Relaxed structures: Pm-3m TiIr3(100) on Fm-3m LaBi(100)

8 cells of TiIr3(100) on 5 of LaBi(100), with [01-1] along [01-3]; the film is strained by −3.5% and −3.5% in the plane and +2.8% along its normal. The learned potential PET-MAD placed the film on the substrate, for up to three pairs of terminations. DFT then relaxed up to 6 Å on each side of the interface, with the rest of the substrate held and the rest of the film rigid, and the same atoms of each slab alone.

The interface (20 Bi, 72 Ir, 20 La and 24 Ti atoms), relaxed in r2SCAN+rVV10:
136
Lattice="4.6882 9.3764 0 -9.3764 4.6882 0 0 0 35.84" pbc="T T F"
Bi -0.005 0.016 6.723
Bi -4.693 4.704 6.723
Bi -0.005 4.704 6.723
Bi -4.693 9.392 6.723
Bi -0.005 9.392 6.723
La -2.348 2.364 6.857
La -7.036 7.052 6.857
La -2.348 7.052 6.857
La 2.34 7.052 6.857
La -2.348 11.74 6.857
La -0.002 0.012 10.012
La -4.69 4.701 10.012
La -0.002 4.701 10.012
La -4.69 9.389 10.012
La -0.002 9.389 10.012
Bi -2.351 2.354 10.068
Bi -7.039 7.042 10.068
Bi -2.351 7.042 10.068
Bi 2.337 7.042 10.068
Bi -2.351 11.73 10.068
Bi -4.683 4.691 13.299
Bi 0.02 4.697 13.322
Bi -4.69 9.396 13.314
Bi 0.008 9.359 13.321
Bi 4.672 9.374 13.315
La -2.347 2.346 13.358
La -7.022 7.032 13.356
La -2.342 7.028 13.357
La 2.346 7.037 13.351
La -2.34 11.73 13.357
Bi -2.33 11.767 16.643
La -0.003 0.053 16.689
Bi -2.376 2.333 16.659
La 0.043 4.6 16.695
La -4.671 4.658 16.656
Bi -6.945 7.005 16.654
Bi -2.349 6.963 16.674
La -0.055 9.347 16.699
La -4.605 9.395 16.683
Bi 2.363 7.009 17.078
Ir -3.629 3.033 19.131
Ir -6.26 3.613 19.129
Ir -3.044 5.665 19.131
Ir -5.682 6.249 19.128
Ir -1.544 1.307 19.193
Ir 1.614 3.287 19.192
Ir -1.015 3.918 19.215
Ir -8.291 5.362 19.216
Ir 0.721 6.011 19.218
Ir -1.312 7.75 19.197
Ir -3.928 8.278 19.201
Ir 1.406 8.646 19.218
Ir -6.022 10.015 19.212
Ir -0.684 10.379 19.226
Ir -3.292 10.907 19.189
Ir -5.336 12.648 19.211
Ir -4.653 4.641 21.12
Ir -5.823 8.159 21.147
Ir 0.037 2.297 21.17
Ir -1.134 5.814 21.153
Ir 2.381 6.986 21.182
Ir -2.311 9.326 21.169
Ir 1.213 10.5 21.156
Ir -3.481 12.842 21.151
Ti -2.327 3.473 21.323
Ti 1.203 4.641 21.308
Ti -6.977 5.809 21.323
Ti -3.484 6.967 21.319
Ti 0.037 8.165 21.31
Ti 3.56 9.329 21.305
Ti -4.651 10.496 21.303
Ti -1.132 11.693 21.327
Ir -1.725 1.715 23.201
Ir -4.067 2.883 23.199
Ir -6.41 4.057 23.198
Ir -0.547 4.055 23.202
Ir -8.756 5.228 23.202
Ir -2.893 5.226 23.199
Ir -5.236 6.4 23.198
Ir 0.619 6.402 23.204
Ir -7.577 7.568 23.2
Ir -1.726 7.566 23.2
Ir -4.066 8.745 23.202
Ir 1.798 8.747 23.204
Ir -6.412 9.912 23.202
Ir -0.551 9.913 23.202
Ir -2.891 11.091 23.2
Ir -5.234 12.257 23.203
Ti -2.308 3.47 25.145
Ti 1.208 4.642 25.145
Ti -6.997 5.814 25.145
Ti -3.481 6.986 25.145
Ti 0.036 8.159 25.145
Ti 3.552 9.331 25.145
Ti -4.653 10.503 25.145
Ti -1.136 11.675 25.145
Ir 0.036 2.297 25.204
Ir -4.652 4.641 25.204
Ir -1.136 5.813 25.204
Ir 2.38 6.985 25.204
Ir -5.824 8.157 25.204
Ir -2.308 9.329 25.204
Ir 1.208 10.501 25.204
Ir -3.48 12.845 25.204
Ir -1.719 1.71 27.164
Ir -4.064 2.883 27.161
Ir -6.407 4.054 27.164
Ir -0.548 4.055 27.161
Ir -8.753 5.227 27.161
Ir -2.891 5.226 27.164
Ir -5.236 6.399 27.161
Ir 0.625 6.399 27.164
Ir -7.579 7.571 27.164
Ir -1.72 7.572 27.161
Ir -4.063 8.743 27.164
Ir 1.796 8.744 27.161
Ir -6.409 9.916 27.161
Ir -0.547 9.915 27.164
Ir -2.892 11.088 27.161
Ir -5.235 12.259 27.164
Ti -2.306 3.47 29.02
Ti 1.21 4.642 29.02
Ti -6.994 5.814 29.02
Ti -3.478 6.986 29.02
Ti 0.038 8.158 29.02
Ti 3.554 9.331 29.02
Ti -4.65 10.502 29.02
Ti -1.134 11.675 29.02
Ir 0.039 2.297 29.134
Ir -4.649 4.641 29.134
Ir -1.133 5.813 29.134
Ir 2.383 6.985 29.134
Ir -5.821 8.157 29.134
Ir -2.305 9.329 29.134
Ir 1.212 10.501 29.134
Ir -3.477 12.845 29.134

The strained slab of Pm-3m TiIr3(100) alone (72 Ir and 24 Ti atoms), relaxed in r2SCAN+rVV10:
96
Lattice="4.6882 9.3764 0 -9.3764 4.6882 0 0 0 23.04" pbc="T T F"
Ir -1.564 1.249 6.553
Ir -3.604 3.029 6.553
Ir 1.648 3.333 6.553
Ir -6.252 3.593 6.553
Ir -1 3.897 6.553
Ir -8.292 5.373 6.553
Ir -3.041 5.677 6.553
Ir 0.78 5.937 6.553
Ir -5.689 6.241 6.553
Ir -1.26 7.717 6.553
Ir 3.992 8.021 6.553
Ir -3.908 8.281 6.553
Ir 1.344 8.585 6.553
Ir -5.948 10.061 6.553
Ir -0.696 10.365 6.553
Ir -3.344 10.93 6.553
Ir 0.042 2.291 8.499
Ir -4.646 4.635 8.499
Ir -1.13 5.807 8.499
Ir 2.386 6.979 8.499
Ir -5.818 8.152 8.499
Ir -2.302 9.323 8.499
Ir 1.214 10.496 8.499
Ir -3.474 12.84 8.499
Ti -2.302 3.463 8.645
Ti 1.214 4.635 8.645
Ti -6.991 5.808 8.645
Ti -3.475 6.979 8.645
Ti 0.042 8.152 8.645
Ti 3.558 9.323 8.645
Ti -4.647 10.496 8.645
Ti -1.13 11.668 8.645
Ir -1.718 1.71 10.535
Ir -4.065 2.876 10.535
Ir -6.406 4.054 10.535
Ir -0.54 4.051 10.535
Ir -8.753 5.22 10.535
Ir -2.887 5.217 10.535
Ir -5.228 6.395 10.535
Ir 0.626 6.398 10.535
Ir -7.575 7.561 10.535
Ir -1.721 7.564 10.535
Ir -4.062 8.742 10.535
Ir 1.804 8.739 10.535
Ir -6.409 9.908 10.535
Ir -0.543 9.905 10.535
Ir -2.884 11.083 10.535
Ir -5.231 12.249 10.535
Ir 0.042 2.291 12.538
Ti -2.303 3.464 12.48
Ir -4.647 4.635 12.538
Ti 1.213 4.636 12.48
Ti -6.991 5.808 12.48
Ir -1.13 5.807 12.538
Ti -3.475 6.98 12.48
Ir 2.386 6.979 12.538
Ir -5.819 8.151 12.538
Ti 0.041 8.152 12.48
Ir -2.302 9.323 12.538
Ti 3.557 9.324 12.48
Ti -4.647 10.496 12.48
Ir 1.214 10.495 12.538
Ti -1.131 11.668 12.48
Ir -3.474 12.839 12.538
Ir -1.713 1.704 14.499
Ir -4.059 2.877 14.495
Ir -6.402 4.048 14.499
Ir -0.543 4.049 14.495
Ir -8.747 5.221 14.495
Ir -2.885 5.22 14.499
Ir -5.231 6.393 14.495
Ir 0.631 6.393 14.499
Ir -7.574 7.564 14.499
Ir -1.715 7.565 14.495
Ir -4.058 8.737 14.499
Ir 1.801 8.737 14.495
Ir -6.403 9.909 14.495
Ir -0.541 9.909 14.499
Ir -2.887 11.082 14.495
Ir -5.229 12.253 14.499
Ti -2.301 3.464 16.355
Ti 1.215 4.636 16.355
Ti -6.989 5.808 16.355
Ti -3.473 6.98 16.355
Ti 0.043 8.152 16.355
Ti 3.559 9.324 16.355
Ti -4.645 10.496 16.355
Ti -1.129 11.668 16.355
Ir 0.045 2.29 16.468
Ir -4.643 4.635 16.468
Ir -1.127 5.806 16.468
Ir 2.389 6.979 16.468
Ir -5.815 8.151 16.468
Ir -2.299 9.323 16.468
Ir 1.217 10.495 16.468
Ir -3.471 12.839 16.468

The interface (20 Bi, 72 Ir, 20 La and 24 Ti atoms), relaxed in r2SCAN+rVV10:
136
Lattice="4.6882 9.3764 0 -9.3764 4.6882 0 0 0 35.84" pbc="T T F"
Bi -0.005 0.016 6.745
Bi -4.693 4.704 6.745
Bi -0.005 4.704 6.745
Bi -4.693 9.392 6.745
Bi -0.005 9.392 6.745
La -2.348 2.364 6.88
La -7.036 7.052 6.88
La -2.348 7.052 6.88
La 2.34 7.052 6.88
La -2.348 11.74 6.88
La -0.002 0.012 10.034
La -4.69 4.701 10.034
La -0.002 4.701 10.034
La -4.69 9.389 10.034
La -0.002 9.389 10.034
Bi -2.351 2.354 10.091
Bi -7.039 7.042 10.091
Bi -2.351 7.042 10.091
Bi 2.337 7.042 10.091
Bi -2.351 11.73 10.091
Bi -9.345 4.699 13.315
Bi -0.037 4.698 13.314
La 2.342 7.042 13.319
Bi -4.691 9.352 13.314
Bi -0.003 9.421 13.315
La -2.333 2.359 13.377
La -7.049 7.037 13.377
La -2.352 7.057 13.377
La -2.342 11.717 13.377
Bi -4.691 4.698 13.472
Bi 2.345 7.039 16.475
La -0.115 4.871 16.561
La -4.862 9.27 16.561
La 0.176 9.497 16.562
La -4.576 13.898 16.562
La -4.69 4.698 16.849
Bi -2.072 2.201 16.971
Bi -7.306 7.194 16.971
Bi -2.192 7.314 16.971
Bi -2.496 11.457 16.971
Ir 0 2.356 19.136
Ir -2.344 9.386 19.136
Ir -1.171 5.813 19.235
Ir 2.343 7.045 19.186
Ir -5.802 8.213 19.235
Ir 1.117 10.558 19.236
Ir -3.514 12.959 19.236
Ir -4.688 4.698 19.432
Ti -2.349 3.571 19.453
Ti 1.226 4.697 19.459
Ti -7.029 5.825 19.453
Ti -3.56 7.038 19.453
Ti -0.003 8.163 19.46
Ti 3.466 9.389 19.46
Ti -4.687 10.611 19.459
Ti -1.125 11.734 19.453
Ir -1.733 1.782 21.247
Ir -7.642 7.614 21.247
Ir -1.772 7.652 21.247
Ir -2.916 11.12 21.246
Ir -4.089 2.925 21.326
Ir -6.461 4.1 21.326
Ir -0.579 4.123 21.264
Ir -8.796 5.274 21.265
Ir -2.914 5.296 21.326
Ir -5.286 6.471 21.326
Ir 0.587 6.456 21.263
Ir -4.112 8.806 21.265
Ir 1.758 8.801 21.263
Ir -6.445 9.972 21.262
Ir -0.575 9.966 21.265
Ir -5.273 12.317 21.262
Ir 0.001 2.354 23.267
Ti -2.333 3.531 23.308
Ir -4.687 4.698 23.287
Ti 1.165 4.699 23.302
Ti -7.041 5.865 23.308
Ir -1.164 5.886 23.27
Ir 2.345 7.042 23.265
Ti -3.52 7.052 23.308
Ir -5.875 8.222 23.27
Ti 0.002 8.222 23.302
Ir -2.343 9.386 23.267
Ti 3.524 9.385 23.302
Ti -4.689 10.551 23.302
Ir 1.189 10.552 23.27
Ti -1.167 11.721 23.308
Ir -3.523 12.887 23.27
Ir -1.757 1.768 25.264
Ir -4.101 2.94 25.262
Ir -6.445 4.112 25.264
Ir -0.585 4.112 25.262
Ir -8.79 5.284 25.262
Ir -2.929 5.284 25.264
Ir -5.274 6.456 25.262
Ir 0.587 6.456 25.264
Ir -7.617 7.628 25.264
Ir -1.757 7.629 25.262
Ir -4.101 8.8 25.264
Ir 1.759 8.801 25.262
Ir -6.446 9.973 25.262
Ir -0.585 9.972 25.264
Ir -2.93 11.145 25.262
Ir -5.273 12.316 25.264
Ti -2.343 3.526 27.2
Ti 1.173 4.698 27.2
Ti -7.032 5.87 27.2
Ti -3.515 7.043 27.2
Ti 0.001 8.215 27.2
Ti 3.517 9.387 27.2
Ti -4.688 10.559 27.2
Ti -1.171 11.731 27.2
Ir 0 2.353 27.252
Ir -4.688 4.697 27.252
Ir -1.172 5.869 27.252
Ir 2.345 7.041 27.252
Ir -5.86 8.213 27.252
Ir -2.344 9.386 27.252
Ir 1.172 10.558 27.252
Ir -3.516 12.902 27.252
Ir -1.756 1.766 29.137
Ir -4.101 2.938 29.138
Ir -6.444 4.11 29.137
Ir -0.585 4.11 29.138
Ir -8.789 5.282 29.138
Ir -2.928 5.282 29.137
Ir -5.273 6.454 29.138
Ir 0.588 6.454 29.137
Ir -7.616 7.626 29.137
Ir -1.757 7.626 29.138
Ir -4.1 8.798 29.137
Ir 1.759 8.798 29.138
Ir -6.445 9.97 29.138
Ir -0.584 9.97 29.137
Ir -2.929 11.142 29.138
Ir -5.272 12.314 29.137

The strained slab of Pm-3m TiIr3(100) alone (72 Ir and 24 Ti atoms), relaxed in r2SCAN+rVV10:
96
Lattice="4.6882 9.3764 0 -9.3764 4.6882 0 0 0 23.04" pbc="T T F"
Ir 0.005 2.352 6.592
Ir -4.683 4.696 6.592
Ir -1.167 5.868 6.592
Ir 2.349 7.04 6.592
Ir -5.855 8.212 6.592
Ir -2.339 9.384 6.592
Ir 1.177 10.556 6.592
Ir -3.511 12.901 6.592
Ti -2.339 3.524 6.684
Ti 1.177 4.696 6.684
Ti -7.027 5.868 6.684
Ti -3.511 7.041 6.684
Ti 0.005 8.213 6.684
Ti 3.521 9.385 6.684
Ti -4.683 10.557 6.684
Ti -1.167 11.729 6.684
Ir -1.753 1.766 8.572
Ir -4.097 2.938 8.572
Ir -6.441 4.11 8.572
Ir -0.581 4.11 8.572
Ir -8.785 5.282 8.572
Ir -2.925 5.282 8.572
Ir -5.269 6.454 8.572
Ir 0.591 6.454 8.572
Ir -7.613 7.626 8.572
Ir -1.753 7.626 8.572
Ir -4.097 8.799 8.572
Ir 1.763 8.799 8.572
Ir -6.441 9.97 8.572
Ir -0.581 9.97 8.572
Ir -2.925 11.143 8.572
Ir -5.269 12.315 8.572
Ir 0.005 2.352 10.552
Ti -2.339 3.524 10.568
Ir -4.683 4.696 10.552
Ti 1.177 4.696 10.568
Ti -7.027 5.868 10.568
Ir -1.167 5.868 10.552
Ti -3.511 7.04 10.568
Ir 2.349 7.04 10.552
Ir -5.855 8.212 10.552
Ti 0.005 8.212 10.568
Ir -2.339 9.384 10.552
Ti 3.521 9.384 10.568
Ti -4.683 10.556 10.568
Ir 1.177 10.557 10.552
Ti -1.167 11.729 10.568
Ir -3.511 12.901 10.552
Ir -1.753 1.766 12.541
Ir -4.097 2.939 12.539
Ir -6.441 4.11 12.541
Ir -0.581 4.111 12.539
Ir -8.786 5.283 12.539
Ir -2.925 5.282 12.541
Ir -5.269 6.455 12.539
Ir 0.591 6.454 12.541
Ir -7.613 7.626 12.541
Ir -1.753 7.627 12.539
Ir -4.097 8.798 12.541
Ir 1.763 8.799 12.539
Ir -6.441 9.971 12.539
Ir -0.581 9.97 12.541
Ir -2.925 11.143 12.539
Ir -5.269 12.314 12.541
Ir 0.005 2.351 14.529
Ti -2.339 3.525 14.477
Ir -4.683 4.696 14.529
Ti 1.177 4.697 14.477
Ti -7.027 5.869 14.477
Ir -1.167 5.868 14.529
Ti -3.511 7.041 14.477
Ir 2.349 7.04 14.529
Ir -5.856 8.212 14.529
Ti 0.005 8.213 14.477
Ir -2.339 9.384 14.529
Ti 3.521 9.385 14.477
Ti -4.683 10.557 14.477
Ir 1.177 10.556 14.529
Ti -1.167 11.729 14.477
Ir -3.512 12.9 14.529
Ir -1.752 1.764 16.414
Ir -4.097 2.936 16.415
Ir -6.44 4.108 16.414
Ir -0.581 4.108 16.415
Ir -8.785 5.28 16.415
Ir -2.924 5.28 16.414
Ir -5.269 6.452 16.415
Ir 0.592 6.452 16.414
Ir -7.612 7.624 16.414
Ir -1.753 7.624 16.415
Ir -4.096 8.796 16.414
Ir 1.763 8.796 16.415
Ir -6.441 9.968 16.415
Ir -0.58 9.968 16.414
Ir -2.925 11.14 16.415
Ir -5.268 12.312 16.414
